Relaxed structures from a DFT study of these cases:
- the reaction MoO2Cl2 → MoO2Cl* + Cl* at a full inhibitor layer of bis(dimethylamino)dimethylsilane (bound by SiMe2(NMe2)2 → SiC6H17N2* + ½ H2; 2.0 per nm²), less one molecule per cell, on bare Mo(110)
- the reaction MoO2Cl2 → MoO2Cl* + Cl* at a full inhibitor layer of bis(dimethylamino)dimethylsilane (bound by SiMe2(NMe2)2 → SiC6H17N2* + ½ H2; 2.0 per nm²) on bare Mo(110)
- MoO2Cl2 adsorbed on a full inhibitor layer of bis(dimethylamino)dimethylsilane (bound by SiMe2(NMe2)2 → SiC6H17N2* + ½ H2; 2.0 per nm²) on bare Mo(110)

They can include metastable forms and reference structures, such as a clean host or a free molecule. Learned potentials proposed many of the starting structures, and made any amorphous part.

A slab (C18Cl2H51Mo89N6O2Si3), relaxed in r2SCAN+rVV10 with the first 44 atoms held:
171
Lattice="12.9631 0 0 -6.1003 11.8623 0 0 0 27.5" pbc="T T F"
Mo 6.482 0 6
Mo 9.15 0.539 6
Mo 11.819 1.078 6
Mo 1.525 1.618 6
Mo 4.194 2.157 6
Mo 6.863 2.696 6
Mo 9.532 3.235 6
Mo -0.762 3.774 6
Mo 1.906 4.314 6
Mo 4.575 4.853 6
Mo 7.244 5.392 6
Mo -3.05 5.931 6
Mo -0.381 6.47 6
Mo 2.288 7.01 6
Mo 4.957 7.549 6
Mo 7.625 8.088 6
Mo -2.669 8.627 6
Mo 0 9.166 6
Mo 2.669 9.706 6
Mo 5.338 10.245 6
Mo -4.957 10.784 6
Mo -2.288 11.323 6
Mo 0 0 8.223
Mo 2.669 0.539 8.223
Mo 5.338 1.078 8.223
Mo 8.007 1.618 8.223
Mo 10.676 2.157 8.223
Mo 0.381 2.696 8.223
Mo 3.05 3.235 8.223
Mo 5.719 3.774 8.223
Mo 8.388 4.314 8.223
Mo -1.906 4.853 8.223
Mo 0.763 5.392 8.223
Mo 3.431 5.931 8.223
Mo 6.1 6.47 8.223
Mo 8.769 7.01 8.223
Mo -1.525 7.549 8.223
Mo 1.144 8.088 8.223
Mo 3.813 8.627 8.223
Mo 6.482 9.166 8.223
Mo -3.813 9.706 8.223
Mo -1.144 10.245 8.223
Mo 1.525 10.784 8.223
Mo 4.194 11.323 8.223
Mo 6.872 2.688 10.429
Mo -0.38 6.456 10.446
Mo 2.262 7.022 10.423
Mo 5.36 10.237 10.44
Mo -4.972 10.795 10.44
Mo 6.481 0.005 10.461
Mo 9.164 0.546 10.475
Mo 11.814 1.077 10.467
Mo 1.544 1.627 10.47
Mo 4.202 2.155 10.456
Mo 9.516 3.233 10.476
Mo -0.787 3.758 10.466
Mo 1.911 4.319 10.47
Mo 4.558 4.849 10.456
Mo 7.255 5.406 10.477
Mo -3.042 5.94 10.477
Mo 4.941 7.542 10.468
Mo 7.631 8.094 10.473
Mo -2.677 8.617 10.482
Mo -0.008 9.164 10.459
Mo 2.671 9.714 10.457
Mo -2.29 11.314 10.461
Mo 5.655 3.796 12.542
Mo 0.807 5.378 12.547
Mo 2.686 0.566 12.569
Mo 5.334 1.094 12.583
Mo 7.978 1.647 12.64
Mo 0.368 2.701 12.561
Mo 8.408 4.345 12.589
Mo -1.933 4.831 12.589
Mo 3.462 5.911 12.625
Mo 6.114 6.511 12.621
Mo 1.164 8.053 12.56
Mo 3.811 8.606 12.565
Mo 6.488 9.177 12.575
Mo -3.757 9.705 12.624
Mo -1.151 10.294 12.628
Mo 1.543 10.718 12.623
Mo 4.15 11.326 12.602
Mo 6.848 11.855 12.585
Mo 10.701 2.119 12.744
Mo 2.997 3.191 12.749
Mo -1.492 7.507 12.652
Mo 8.712 7.046 12.76
C 4.945 5.326 14.32
H 5.561 4.348 14.432
C -2.657 10.054 14.591
C 3.111 10.923 14.582
H 5.666 6.078 14.741
H -1.558 10.303 14.704
H 2.02 10.647 14.699
H 5.744 11.543 14.791
H 0.788 3.013 14.882
N 7.933 1.648 15.04
H 8.74 3.6 14.986
H -2.299 5.52 14.951
N -1.423 7.447 15.026
H 7.684 9.538 14.968
H -0.044 1.067 15.118
N 10.841 1.545 15.134
H 5.848 1.557 15.09
H 6.568 8.158 15.134
H 3.607 10.095 15.106
H -3.135 10.882 15.131
N 2.815 3.459 15.19
H 1.151 4.746 15.152
H -0.553 5.558 15.238
H 0.681 7.412 15.173
H 3.793 7.637 15.203
N 8.617 7.619 15.186
H 7.005 3.504 15.296
H -0.024 9.034 15.321
H 0.521 11.853 15.349
C 11.964 0.603 15.386
H 2.428 1.403 15.423
Si 9.339 0.644 15.517
C 7.963 3.04 15.52
C 1.399 3.729 15.456
C -1.494 6.048 15.479
Si -2.804 8.481 15.541
C 7.519 8.583 15.482
C 6.692 1.053 15.581
C -0.161 7.986 15.59
H 4.119 1.843 15.659
H -0.994 3.241 15.651
C 3.099 2.16 15.84
Si 3.869 4.83 15.754
H 7.347 6.06 15.799
H 9.051 5.654 15.894
C 11.103 2.705 16.027
H 10.27 3.395 16.04
C 8.334 6.451 16.051
C 3.387 7.507 16.213
H 2.544 8.201 16.318
H 12.023 0.323 16.443
N 2.945 6.138 16.403
H 1.14 3.581 16.514
H 8.134 3.102 16.606
H -1.659 5.966 16.565
H 7.444 8.789 16.557
H 6.609 1.205 16.666
H -0.142 7.88 16.683
O -4.636 11.317 16.792
H 2.929 2.214 16.923
H 5.492 3.265 16.905
H 4.153 7.808 16.947
H 11.317 2.37 17.048
H 8.333 6.735 17.112
C 4.912 4.152 17.157
C 9.287 0.402 17.375
C -2.678 8.668 17.4
H 5.612 4.931 17.476
H 2.373 11.586 17.641
C 2.337 5.961 17.716
H -1.943 9.436 17.654
H 4.111 11.801 17.731
H 1.428 6.567 17.798
H -3.627 8.993 17.83
H 9.152 1.324 17.945
H 2.057 4.921 17.89
H -2.386 7.746 17.912
H 4.3 3.893 18.025
Mo 1.446 0.162 18.35
O 0.583 1.633 18.415
H 3.014 6.264 18.528
Cl 3.603 0.414 19.13
Cl 7.47 10.474 19.824

A slab (C18Cl2H51Mo89N6O2Si3), relaxed in r2SCAN+rVV10 with the first 44 atoms held:
171
Lattice="12.9631 0 0 -6.1003 11.8623 0 0 0 27.5" pbc="T T F"
Mo 6.482 0 6
Mo 9.15 0.539 6
Mo 11.819 1.078 6
Mo 1.525 1.618 6
Mo 4.194 2.157 6
Mo 6.863 2.696 6
Mo 9.532 3.235 6
Mo -0.762 3.774 6
Mo 1.906 4.314 6
Mo 4.575 4.853 6
Mo 7.244 5.392 6
Mo -3.05 5.931 6
Mo -0.381 6.47 6
Mo 2.288 7.01 6
Mo 4.957 7.549 6
Mo 7.625 8.088 6
Mo -2.669 8.627 6
Mo 0 9.166 6
Mo 2.669 9.706 6
Mo 5.338 10.245 6
Mo -4.957 10.784 6
Mo -2.288 11.323 6
Mo 0 0 8.223
Mo 2.669 0.539 8.223
Mo 5.338 1.078 8.223
Mo 8.007 1.618 8.223
Mo 10.676 2.157 8.223
Mo 0.381 2.696 8.223
Mo 3.05 3.235 8.223
Mo 5.719 3.774 8.223
Mo 8.388 4.314 8.223
Mo -1.906 4.853 8.223
Mo 0.763 5.392 8.223
Mo 3.431 5.931 8.223
Mo 6.1 6.47 8.223
Mo 8.769 7.01 8.223
Mo -1.525 7.549 8.223
Mo 1.144 8.088 8.223
Mo 3.813 8.627 8.223
Mo 6.482 9.166 8.223
Mo -3.813 9.706 8.223
Mo -1.144 10.245 8.223
Mo 1.525 10.784 8.223
Mo 4.194 11.323 8.223
Mo 6.872 2.687 10.43
Mo -0.379 6.455 10.446
Mo 2.261 7.023 10.422
Mo 5.359 10.238 10.442
Mo -4.972 10.796 10.438
Mo 6.48 0.004 10.46
Mo 9.165 0.545 10.478
Mo 11.814 1.077 10.47
Mo 1.545 1.628 10.469
Mo 4.202 2.155 10.455
Mo 9.517 3.23 10.478
Mo -0.79 3.757 10.466
Mo 1.911 4.319 10.469
Mo 4.559 4.849 10.454
Mo 7.256 5.405 10.475
Mo -3.044 5.94 10.476
Mo 4.942 7.543 10.467
Mo 7.632 8.096 10.472
Mo -2.677 8.617 10.482
Mo -0.008 9.164 10.459
Mo 2.672 9.716 10.458
Mo -2.291 11.313 10.463
Mo 5.654 3.8 12.542
Mo 0.811 5.374 12.544
Mo 2.684 0.566 12.57
Mo 5.332 1.093 12.584
Mo 7.974 1.647 12.642
Mo 0.362 2.693 12.562
Mo 8.406 4.342 12.586
Mo -1.937 4.831 12.589
Mo 3.466 5.915 12.62
Mo 6.115 6.515 12.615
Mo -1.492 7.508 12.646
Mo 1.164 8.055 12.56
Mo 3.81 8.606 12.565
Mo 6.489 9.18 12.575
Mo -3.755 9.705 12.627
Mo -1.152 10.292 12.633
Mo 1.54 10.716 12.622
Mo 4.152 11.329 12.611
Mo 6.857 11.854 12.583
Mo 2.998 3.199 12.74
Mo 10.705 2.112 12.759
Mo 8.709 7.044 12.757
C 4.955 5.341 14.316
H 5.585 4.373 14.428
C -2.655 10.04 14.602
C 3.091 10.918 14.577
H 5.666 6.104 14.732
H -1.556 10.283 14.714
H 1.999 10.637 14.689
H 0.741 3.127 14.867
H -2.332 5.52 14.911
N 7.899 1.639 15.036
H 8.712 3.586 14.975
H 1.187 4.859 15.044
N -1.424 7.425 15.016
H 7.709 9.544 14.999
H 5.69 11.504 14.986
H -0.088 1.039 15.145
H 5.808 1.559 15.084
N 2.793 3.506 15.148
H 6.571 8.176 15.121
H 3.584 10.089 15.103
H -3.131 10.869 15.143
N 10.808 1.54 15.178
H -0.586 5.515 15.206
H 0.681 7.386 15.16
N 8.613 7.606 15.178
H 3.806 7.651 15.196
H 6.986 3.499 15.327
H -0.024 9.003 15.336
H 0.477 11.852 15.35
H 2.314 1.469 15.408
C 1.389 3.845 15.398
Si 9.299 0.633 15.522
C 11.928 0.608 15.49
C 7.946 3.028 15.525
C -1.517 6.024 15.451
Si -2.804 8.458 15.537
C 7.527 8.579 15.486
C 6.652 1.053 15.575
H 4.024 1.839 15.63
C -0.161 7.951 15.589
Si 3.88 4.84 15.746
C 3.019 2.201 15.814
H 10.337 3.508 15.848
H 9.011 5.619 15.842
H 7.318 6.074 15.81
H -0.925 3.093 15.872
C 8.324 6.433 16.035
C 11.039 2.712 16.058
C 3.409 7.528 16.21
H 2.556 8.211 16.313
N 2.988 6.155 16.42
H 1.131 3.778 16.465
H -1.687 5.928 16.535
H 12.017 0.436 16.568
H 8.145 3.084 16.606
H 7.446 8.759 16.566
H 6.567 1.207 16.658
H -0.142 7.827 16.679
O -4.649 11.351 16.833
H 2.856 2.28 16.893
H 5.451 3.206 16.878
H 4.175 7.847 16.936
H 10.979 2.435 17.117
C 4.905 4.112 17.136
H 8.364 6.701 17.099
C 9.189 0.366 17.375
C -2.677 8.608 17.4
H 5.632 4.864 17.46
H 2.251 11.563 17.601
C 2.387 5.983 17.737
H -1.948 9.376 17.671
H 1.463 6.567 17.814
H -3.628 8.906 17.846
H 3.991 11.741 17.754
H 2.136 4.939 17.932
H -2.373 7.677 17.887
H 9.046 1.28 17.956
H 4.286 3.867 18.003
H 3.059 6.317 18.54
Mo -4.3 11.79 18.451
Cl 4.062 0.381 18.672
Cl 0.858 1.999 18.893
O -4.803 10.63 19.581

A slab (C18Cl2H51Mo89N6O2Si3, net moment 0.9 μB), relaxed in r2SCAN+rVV10 with the first 44 atoms held:
171
Lattice="12.9631 0 0 -6.1003 11.8623 0 0 0 27.5" pbc="T T F"
Mo 6.482 0 6
Mo 9.15 0.539 6
Mo 11.819 1.078 6
Mo 1.525 1.618 6
Mo 4.194 2.157 6
Mo 6.863 2.696 6
Mo 9.532 3.235 6
Mo -0.762 3.774 6
Mo 1.906 4.314 6
Mo 4.575 4.853 6
Mo 7.244 5.392 6
Mo -3.05 5.931 6
Mo -0.381 6.47 6
Mo 2.288 7.01 6
Mo 4.957 7.549 6
Mo 7.625 8.088 6
Mo -2.669 8.627 6
Mo 0 9.166 6
Mo 2.669 9.706 6
Mo 5.338 10.245 6
Mo -4.957 10.784 6
Mo -2.288 11.323 6
Mo 0 0 8.223
Mo 2.669 0.539 8.223
Mo 5.338 1.078 8.223
Mo 8.007 1.618 8.223
Mo 10.676 2.157 8.223
Mo 0.381 2.696 8.223
Mo 3.05 3.235 8.223
Mo 5.719 3.774 8.223
Mo 8.388 4.314 8.223
Mo -1.906 4.853 8.223
Mo 0.763 5.392 8.223
Mo 3.431 5.931 8.223
Mo 6.1 6.47 8.223
Mo 8.769 7.01 8.223
Mo -1.525 7.549 8.223
Mo 1.144 8.088 8.223
Mo 3.813 8.627 8.223
Mo 6.482 9.166 8.223
Mo -3.813 9.706 8.223
Mo -1.144 10.245 8.223
Mo 1.525 10.784 8.223
Mo 4.194 11.323 8.223
Mo 6.872 2.687 10.428
Mo -0.378 6.457 10.445
Mo 2.261 7.023 10.422
Mo 5.36 10.238 10.442
Mo -4.971 10.794 10.438
Mo 6.482 0.005 10.459
Mo 9.166 0.545 10.478
Mo 11.815 1.077 10.471
Mo 1.544 1.627 10.47
Mo 4.202 2.155 10.455
Mo 9.516 3.232 10.475
Mo -0.789 3.758 10.466
Mo 1.91 4.318 10.469
Mo 4.559 4.849 10.455
Mo 7.255 5.405 10.476
Mo -3.043 5.939 10.476
Mo 4.942 7.543 10.467
Mo 7.631 8.094 10.472
Mo -2.678 8.617 10.483
Mo -0.008 9.165 10.459
Mo 2.672 9.716 10.458
Mo -2.292 11.314 10.462
Mo 5.653 3.796 12.541
Mo 0.806 5.378 12.547
Mo 2.687 0.563 12.569
Mo 5.337 1.093 12.582
Mo 7.975 1.646 12.641
Mo 0.368 2.702 12.565
Mo 8.406 4.344 12.587
Mo -1.933 4.834 12.588
Mo 3.461 5.91 12.62
Mo 6.113 6.51 12.616
Mo 1.164 8.057 12.559
Mo 3.81 8.605 12.566
Mo 6.489 9.175 12.576
Mo -3.758 9.704 12.62
Mo -1.148 10.292 12.628
Mo 1.542 10.718 12.625
Mo 4.148 11.326 12.608
Mo 6.852 11.858 12.585
Mo 10.705 2.117 12.75
Mo 2.999 3.197 12.745
Mo -1.492 7.506 12.652
Mo 8.709 7.044 12.759
C 4.941 5.332 14.315
H 5.564 4.36 14.43
C -2.65 10.049 14.578
C 3.098 10.924 14.586
H 5.655 6.089 14.738
H -1.552 10.294 14.699
H 2.008 10.646 14.703
H 5.718 11.512 14.824
H 0.795 2.974 14.865
H -2.28 5.507 14.938
N 7.929 1.653 15.032
H 8.748 3.599 14.974
N -1.424 7.444 15.02
H 7.689 9.545 14.983
H -0.057 1.033 15.123
N 10.833 1.534 15.136
H 5.843 1.56 15.072
H 1.132 4.714 15.148
H 6.565 8.161 15.096
H 3.593 10.094 15.108
H -3.13 10.874 15.12
N 2.82 3.454 15.157
H 0.682 7.427 15.169
H 3.787 7.638 15.201
N 8.614 7.615 15.159
H 7.01 3.516 15.283
H -0.539 5.565 15.257
H -0.038 9.041 15.325
H 6.616 0 15.368
C 11.947 0.581 15.399
H 2.449 1.394 15.396
C 1.4 3.698 15.438
Si 9.326 0.646 15.523
C 7.965 3.046 15.508
C -1.49 6.047 15.478
Si -2.809 8.479 15.535
C 7.514 8.576 15.465
C 6.685 1.066 15.577
H 4.144 1.845 15.582
H -1 3.234 15.635
C -0.166 7.991 15.587
Si 3.859 4.829 15.742
C 3.128 2.153 15.796
H 9.04 5.637 15.834
H 7.339 6.062 15.784
C 11.108 2.693 16.028
C 8.336 6.439 16.018
H 10.271 3.38 16.062
C 3.381 7.498 16.21
H 2.546 8.2 16.326
N 2.92 6.131 16.379
H 12.008 0.322 16.461
H 1.154 3.531 16.496
H 7.427 8.756 16.544
H 8.135 3.111 16.593
H -1.672 5.966 16.56
H 6.594 1.238 16.657
H -0.149 7.88 16.679
O -4.634 11.301 16.684
H 2.99 2.204 16.882
H 5.493 3.279 16.896
H 4.151 7.778 16.947
H 11.347 2.359 17.043
C 4.904 4.16 17.145
H 8.36 6.712 17.081
C 9.254 0.427 17.381
C -2.701 8.657 17.392
H 5.596 4.946 17.466
C 2.301 5.946 17.688
H -1.979 9.433 17.658
H 2.303 11.661 17.655
H 1.385 6.541 17.762
H -3.656 8.974 17.816
H 4.05 11.788 17.754
H 9.161 1.367 17.93
H 2.031 4.903 17.861
H -2.404 7.737 17.902
H 4.294 3.895 18.013
Mo 1.463 0.197 18.229
O 0.627 1.692 18.309
H 2.968 6.257 18.504
Cl 3.649 0.384 19.008
Cl 7.53 10.521 19.765

A slab (C18Cl2H51Mo89N6O2Si3), relaxed in r2SCAN+rVV10 with the first 44 atoms held:
171
Lattice="12.9631 0 0 -6.1003 11.8623 0 0 0 27.5" pbc="T T F"
Mo 6.482 0 6
Mo 9.15 0.539 6
Mo 11.819 1.078 6
Mo 1.525 1.618 6
Mo 4.194 2.157 6
Mo 6.863 2.696 6
Mo 9.532 3.235 6
Mo -0.762 3.774 6
Mo 1.906 4.314 6
Mo 4.575 4.853 6
Mo 7.244 5.392 6
Mo -3.05 5.931 6
Mo -0.381 6.47 6
Mo 2.288 7.01 6
Mo 4.957 7.549 6
Mo 7.625 8.088 6
Mo -2.669 8.627 6
Mo 0 9.166 6
Mo 2.669 9.706 6
Mo 5.338 10.245 6
Mo -4.957 10.784 6
Mo -2.288 11.323 6
Mo 0 0 8.223
Mo 2.669 0.539 8.223
Mo 5.338 1.078 8.223
Mo 8.007 1.618 8.223
Mo 10.676 2.157 8.223
Mo 0.381 2.696 8.223
Mo 3.05 3.235 8.223
Mo 5.719 3.774 8.223
Mo 8.388 4.314 8.223
Mo -1.906 4.853 8.223
Mo 0.763 5.392 8.223
Mo 3.431 5.931 8.223
Mo 6.1 6.47 8.223
Mo 8.769 7.01 8.223
Mo -1.525 7.549 8.223
Mo 1.144 8.088 8.223
Mo 3.813 8.627 8.223
Mo 6.482 9.166 8.223
Mo -3.813 9.706 8.223
Mo -1.144 10.245 8.223
Mo 1.525 10.784 8.223
Mo 4.194 11.323 8.223
Mo 1.537 1.628 10.441
Mo -0.775 3.78 10.414
Mo -0.374 6.457 10.447
Mo 2.272 7.022 10.419
Mo 7.633 8.083 10.45
Mo 0.004 9.156 10.448
Mo -4.983 10.772 10.441
Mo -2.255 11.297 10.423
Mo 6.488 0.021 10.453
Mo 9.132 0.535 10.461
Mo 11.807 1.06 10.474
Mo 4.218 2.163 10.481
Mo 6.865 2.702 10.463
Mo 9.508 3.218 10.465
Mo 1.909 4.314 10.489
Mo 4.564 4.865 10.466
Mo 7.261 5.413 10.472
Mo -3.04 5.938 10.465
Mo 4.951 7.554 10.472
Mo -2.687 8.609 10.472
Mo 2.679 9.722 10.468
Mo 5.352 10.255 10.475
Mo 2.616 0.496 12.522
Mo -1.94 4.838 12.549
Mo 5.317 1.12 12.641
Mo 10.622 2.147 12.565
Mo 5.75 3.919 12.607
Mo 8.382 4.37 12.596
Mo 0.832 5.35 12.554
Mo 6.153 6.576 12.591
Mo -1.454 7.447 12.626
Mo 1.174 8.037 12.567
Mo 3.772 8.531 12.556
Mo 6.459 9.204 12.617
Mo -3.729 9.666 12.619
Mo -1.138 10.252 12.572
Mo 1.516 10.741 12.578
Mo 0.062 0.076 12.674
Mo 7.951 1.66 12.711
Mo 0.279 2.697 12.657
Mo 3.478 5.86 12.698
Mo 3.101 3.204 12.762
Mo 8.748 7.038 12.778
Mo 4.1 11.363 12.773
O 3.695 1.466 13.994
C 4.125 4.603 14.512
Mo 1.702 1.7 14.589
O 0.526 3.151 14.595
H 5.201 4.217 14.605
C -2.48 9.861 14.556
H 1.675 10.637 14.565
Cl 5.882 10.763 14.561
C 2.796 10.899 14.57
H 3.493 3.685 14.741
H -1.409 10.203 14.667
H 11.023 1.739 14.912
H -1.918 5.273 14.903
N -1.172 7.276 14.973
H 0.94 7.359 14.962
H 3.402 7.69 15.016
H 3.209 9.986 15.005
H 5.743 2.191 15.12
H -3.005 10.662 15.09
H 5.995 0.435 15.176
N 7.768 1.609 15.191
H -0.174 5.424 15.238
N 8.862 7.436 15.17
H 0.142 8.94 15.217
H 7.477 3.68 15.313
H 6.842 8.031 15.336
H 7.994 9.386 15.312
H 9.167 3.173 15.431
C -1.155 5.869 15.427
H 9.214 5.366 15.478
C 0.094 7.877 15.453
Si -2.555 8.287 15.501
C 6.352 1.397 15.557
C 8.151 2.925 15.732
C 7.823 8.374 15.678
H 4.655 8.772 15.681
H 7.559 5.906 15.75
Si 8.778 0.285 15.93
C 8.612 6.168 15.889
C 3.929 7.993 15.936
C 11.181 1.732 16
H 12.188 1.334 16.166
H 11.172 2.777 16.349
Si 4.012 5.258 16.296
H -1.358 5.788 16.506
N 4.599 6.864 16.53
H 0.217 7.733 16.532
Cl 1.886 0.338 16.562
H 6.201 1.419 16.643
H 2.384 3.063 16.558
H 3.18 8.453 16.605
N 10.188 0.925 16.665
H 8.08 2.953 16.83
H 7.833 8.392 16.774
N 2.375 5.141 16.891
H 0.796 10.873 16.925
H 8.806 6.274 16.966
H 0.825 3.707 17.074
H 4.783 3.112 17.246
C 1.908 3.803 17.207
H 6.136 4.24 17.189
C 1.709 11.325 17.319
C 5.066 4.157 17.388
C -2.408 8.542 17.353
H 5.798 8.18 17.627
H -1.462 9.042 17.577
H 2.232 7.083 17.702
H -3.199 9.207 17.705
H 2.311 10.516 17.742
C 5.247 7.246 17.776
C 1.942 6.059 17.93
H -2.444 7.622 17.943
H 0.849 6.03 18.022
H 7.522 0.127 18.137
C 10.475 0.855 18.088
H 5.956 6.486 18.102
H 11.49 0.472 18.247
H 2.164 3.507 18.237
H 4.897 4.395 18.442
H 10.423 1.852 18.55
H 9.779 0.204 18.61
H 4.529 7.422 18.592
H 2.351 5.8 18.922

A slab (C12Cl2H34Mo89N4O2Si2), relaxed in r2SCAN+rVV10 with the first 44 atoms held:
145
Lattice="12.9631 0 0 -6.1003 11.8623 0 0 0 25" pbc="T T F"
Mo 6.482 0 6
Mo 9.15 0.539 6
Mo 11.819 1.078 6
Mo 1.525 1.618 6
Mo 4.194 2.157 6
Mo 6.863 2.696 6
Mo 9.532 3.235 6
Mo -0.762 3.774 6
Mo 1.906 4.314 6
Mo 4.575 4.853 6
Mo 7.244 5.392 6
Mo -3.05 5.931 6
Mo -0.381 6.47 6
Mo 2.288 7.01 6
Mo 4.957 7.549 6
Mo 7.625 8.088 6
Mo -2.669 8.627 6
Mo 0 9.166 6
Mo 2.669 9.706 6
Mo 5.338 10.245 6
Mo -4.957 10.784 6
Mo -2.288 11.323 6
Mo 0 0 8.223
Mo 2.669 0.539 8.223
Mo 5.338 1.078 8.223
Mo 8.007 1.618 8.223
Mo 10.676 2.157 8.223
Mo 0.381 2.696 8.223
Mo 3.05 3.235 8.223
Mo 5.719 3.774 8.223
Mo 8.388 4.314 8.223
Mo -1.906 4.853 8.223
Mo 0.763 5.392 8.223
Mo 3.431 5.931 8.223
Mo 6.1 6.47 8.223
Mo 8.769 7.01 8.223
Mo -1.525 7.549 8.223
Mo 1.144 8.088 8.223
Mo 3.813 8.627 8.223
Mo 6.482 9.166 8.223
Mo -3.813 9.706 8.223
Mo -1.144 10.245 8.223
Mo 1.525 10.784 8.223
Mo 4.194 11.323 8.223
Mo 4.209 2.14 10.431
Mo 6.868 2.703 10.438
Mo -0.397 6.473 10.427
Mo 2.262 7.011 10.448
Mo 5.355 10.238 10.435
Mo -4.973 10.798 10.44
Mo 6.486 0.005 10.464
Mo 9.163 0.55 10.479
Mo 11.82 1.078 10.464
Mo 1.531 1.615 10.465
Mo 9.52 3.229 10.469
Mo -0.772 3.762 10.49
Mo 1.908 4.319 10.474
Mo 4.576 4.853 10.451
Mo 7.259 5.413 10.478
Mo -3.041 5.938 10.485
Mo 4.944 7.55 10.462
Mo 7.628 8.089 10.47
Mo -2.686 8.622 10.48
Mo -0.004 9.159 10.462
Mo 2.67 9.714 10.463
Mo -2.294 11.305 10.455
Mo 5.365 1.057 12.536
Mo 12.952 0.006 12.568
Mo 2.655 0.513 12.582
Mo 7.984 1.655 12.647
Mo 3.144 3.112 12.562
Mo 5.7 3.806 12.559
Mo 8.411 4.336 12.584
Mo -1.982 4.865 12.582
Mo 0.798 5.384 12.624
Mo 6.111 6.513 12.622
Mo -1.496 7.523 12.647
Mo 1.158 8.069 12.588
Mo 3.797 8.617 12.563
Mo 6.462 9.176 12.57
Mo -3.775 9.708 12.62
Mo -1.147 10.297 12.621
Mo 1.547 10.722 12.635
Mo 4.148 11.337 12.62
Mo 10.72 2.114 12.744
Mo 0.327 2.711 12.661
Mo 3.412 5.931 12.695
Mo 8.705 7.074 12.759
O 0.58 4.07 14.251
C -2.726 10.133 14.583
C 3.09 10.98 14.602
Cl 5.051 5.348 14.705
H -1.624 10.383 14.678
H 1.994 10.725 14.713
Mo 2.313 4.835 14.811
H 8.655 3.673 14.938
N 7.888 1.704 15.037
H -2.146 5.582 14.975
N -1.405 7.562 15.044
H 7.619 9.526 15.01
H 5.738 11.594 14.985
H -0.057 1.153 15.136
H 5.782 1.62 15.133
Cl 3.033 2.485 15.075
H 6.548 8.109 15.132
H 3.565 10.146 15.137
H -3.188 10.972 15.124
N 10.835 1.615 15.156
N 8.615 7.638 15.165
H 0.708 7.684 15.16
H 6.923 3.547 15.316
H 6.571 0.052 15.368
H -0.433 5.733 15.404
H -0.122 9.241 15.376
Si 9.313 0.719 15.51
C 11.966 0.703 15.482
C 7.902 3.104 15.498
C -1.417 6.172 15.543
Si -2.829 8.54 15.511
C 7.486 8.55 15.494
C 6.643 1.115 15.592
C -0.169 8.177 15.599
H -0.896 3.225 15.714
H 9.094 5.651 15.747
H 10.349 3.596 15.758
H 7.379 6.048 15.76
C 11.084 2.829 15.972
O 2.147 6.038 16.011
C 8.377 6.427 15.984
H 12.046 0.543 16.566
H 8.124 3.184 16.574
H -1.67 6.121 16.613
H 7.398 8.696 16.579
H 6.585 1.274 16.677
H -0.109 8.017 16.683
H 11.061 2.594 17.044
H 8.428 6.657 17.057
C 9.234 0.493 17.374
C -2.754 8.797 17.372
H -1.917 9.455 17.615
H 2.292 11.706 17.629
H 10.134 0 17.747
H -3.659 9.289 17.735
H 9.114 1.426 17.931
H -2.626 7.875 17.945
